Relaxed surfaces of Ba2VS4 (Pnma)

Miller indices refer to the conventional cell with roughly a = 9.0 Å, b = 6.8 Å, c = 12.4 Å. A slab's termination, or an adsorbate's site, needn't be the most stable one. Unless it was free, the lattice is the bulk crystal's, which may come from another functional.

A (001) slab with H added as an adsorbate (8 Ba, 1 H, 16 S and 4 V atoms, net moment 5 μB), relaxed in r2SCAN with the first 14 atoms held:
29
Lattice="6.7489 0 0 0 9.0886 0 0 0 26.26" pbc="T T F"
Ba 1.687 4.146 6.894
S 0.053 1.493 7.065
S 3.322 1.493 7.065
S 1.687 7.148 7.493
S 5.062 4.685 7.623
V 5.062 2.48 7.902
Ba 5.062 7.944 7.902
V 1.687 6.651 9.641
Ba 1.687 1.28 10.006
S 5.062 1.842 10.013
S 1.687 4.448 10.006
S 3.406 7.606 10.612
S 6.717 7.606 10.612
Ba 5.062 4.808 10.94
Ba 5.057 0.23 12.876
S 3.345 3.079 13.083
S 6.663 3.059 13.068
Ba 1.762 5.947 13.297
S 1.624 9.076 13.709
S 5.326 6.314 13.902
V 1.612 2.178 14.074
Ba 4.89 3.506 15.806
V 4.723 7.128 15.932
S 4.897 0.293 16.148
S 1.551 2.674 16.204
S 2.75 6.14 16.307
Ba 1.282 8.766 16.823
H 0.507 5.792 16.968
S 6.073 6.079 17.576

A (001) slab with H added as an adsorbate (8 Ba, 1 H, 16 S and 4 V atoms, net moment 3 μB), relaxed in r2SCAN with the first 14 atoms held:
29
Lattice="6.7489 0 0 0 9.0886 0 0 0 26.26" pbc="T T F"
Ba 1.687 4.146 6.894
S 0.053 1.493 7.065
S 3.322 1.493 7.065
S 1.687 7.148 7.493
S 5.062 4.685 7.623
V 5.062 2.48 7.902
Ba 5.062 7.944 7.902
V 1.687 6.651 9.641
Ba 1.687 1.28 10.006
S 5.062 1.842 10.013
S 1.687 4.448 10.006
S 3.406 7.606 10.612
S 6.717 7.606 10.612
Ba 5.062 4.808 10.94
Ba 5.049 0.506 12.921
S 3.275 3.183 13.151
S 6.69 3.502 13.159
Ba 1.794 6.045 13.241
S 1.725 0.143 13.461
S 5.149 6.6 13.952
V 1.438 2.272 14.264
H 6.703 1.519 14.926
Ba 4.948 3.516 15.74
V 4.593 7.115 15.994
S 4.516 0.162 16.263
S 2.699 6.189 16.332
S 1.803 2.786 16.362
Ba 1.106 8.853 16.551
S 6.013 6.253 17.296

A (001) slab (8 Ba, 16 S and 4 V atoms, net moment 4 μB), relaxed in r2SCAN with the first 14 atoms held:
28
Lattice="6.7489 0 0 0 9.0886 0 0 0 26.26" pbc="T T F"
Ba 1.687 4.146 6.894
S 0.053 1.493 7.065
S 3.322 1.493 7.065
S 1.687 7.148 7.493
S 5.062 4.685 7.623
V 5.062 2.48 7.902
Ba 5.062 7.944 7.902
V 1.687 6.651 9.641
Ba 1.687 1.28 10.006
S 5.062 1.842 10.013
S 1.687 4.448 10.006
S 3.406 7.606 10.612
S 6.717 7.606 10.612
Ba 5.062 4.808 10.94
Ba 5.064 0.262 12.819
S 3.403 3.056 13.132
S 6.717 3.063 13.149
Ba 1.691 5.828 13.745
S 5.062 6.385 13.747
S 1.687 8.992 13.754
V 1.687 2.107 14.117
Ba 5.05 3.404 15.848
V 5.069 7.026 15.859
S 5.06 0.144 16.138
S 1.697 2.606 16.265
S 0.053 6.032 16.701
S 3.321 6.045 16.692
Ba 1.691 8.692 16.863

A (001) slab (8 Ba, 16 S and 4 V atoms, net moment 4 μB), relaxed in HSE06+D4 with the first 14 atoms held:
28
Lattice="6.7489 0 0 0 9.0886 0 0 0 26.26" pbc="T T F"
Ba 1.687 4.146 6.894
S 0.053 1.493 7.065
S 3.322 1.493 7.065
S 1.687 7.148 7.493
S 5.062 4.685 7.623
V 5.062 2.48 7.902
Ba 5.062 7.944 7.902
V 1.687 6.651 9.641
Ba 1.687 1.28 10.006
S 5.062 1.842 10.013
S 1.687 4.448 10.006
S 3.406 7.606 10.612
S 6.717 7.606 10.612
Ba 5.062 4.808 10.94
Ba 5.062 0.29 12.767
S 3.398 3.083 13.118
S 6.726 3.083 13.118
S 5.062 6.418 13.634
Ba 1.687 5.849 13.66
S 1.687 9.037 13.66
V 1.687 2.126 14.066
V 5.062 7.033 15.746
Ba 5.062 3.407 15.794
S 5.062 0.147 16.01
S 1.687 2.538 16.201
S 0.055 6.008 16.547
S 3.319 6.008 16.547
Ba 1.687 8.631 16.738

A (001) slab with H added as an adsorbate (8 Ba, 1 H, 16 S and 4 V atoms, net moment 5 μB), relaxed in HSE06+D4 with the first 14 atoms held:
29
Lattice="6.7489 0 0 0 9.0886 0 0 0 26.26" pbc="T T F"
Ba 1.687 4.146 6.894
S 0.053 1.493 7.065
S 3.322 1.493 7.065
S 1.687 7.148 7.493
S 5.062 4.685 7.623
V 5.062 2.48 7.902
Ba 5.062 7.944 7.902
V 1.687 6.651 9.641
Ba 1.687 1.28 10.006
S 5.062 1.842 10.013
S 1.687 4.448 10.006
S 3.406 7.606 10.612
S 6.717 7.606 10.612
Ba 5.062 4.808 10.94
Ba 5.062 0.289 12.835
S 3.329 3.118 13.019
S 6.653 3.107 13.039
Ba 1.742 5.963 13.268
S 1.619 0.025 13.609
S 5.325 6.357 13.797
V 1.605 2.209 14.012
Ba 4.859 3.55 15.721
V 4.717 7.174 15.826
S 4.934 0.343 16.025
S 1.597 2.669 16.134
S 2.735 6.176 16.199
Ba 1.264 8.779 16.706
H 0.485 5.807 16.843
S 6.056 6.087 17.454
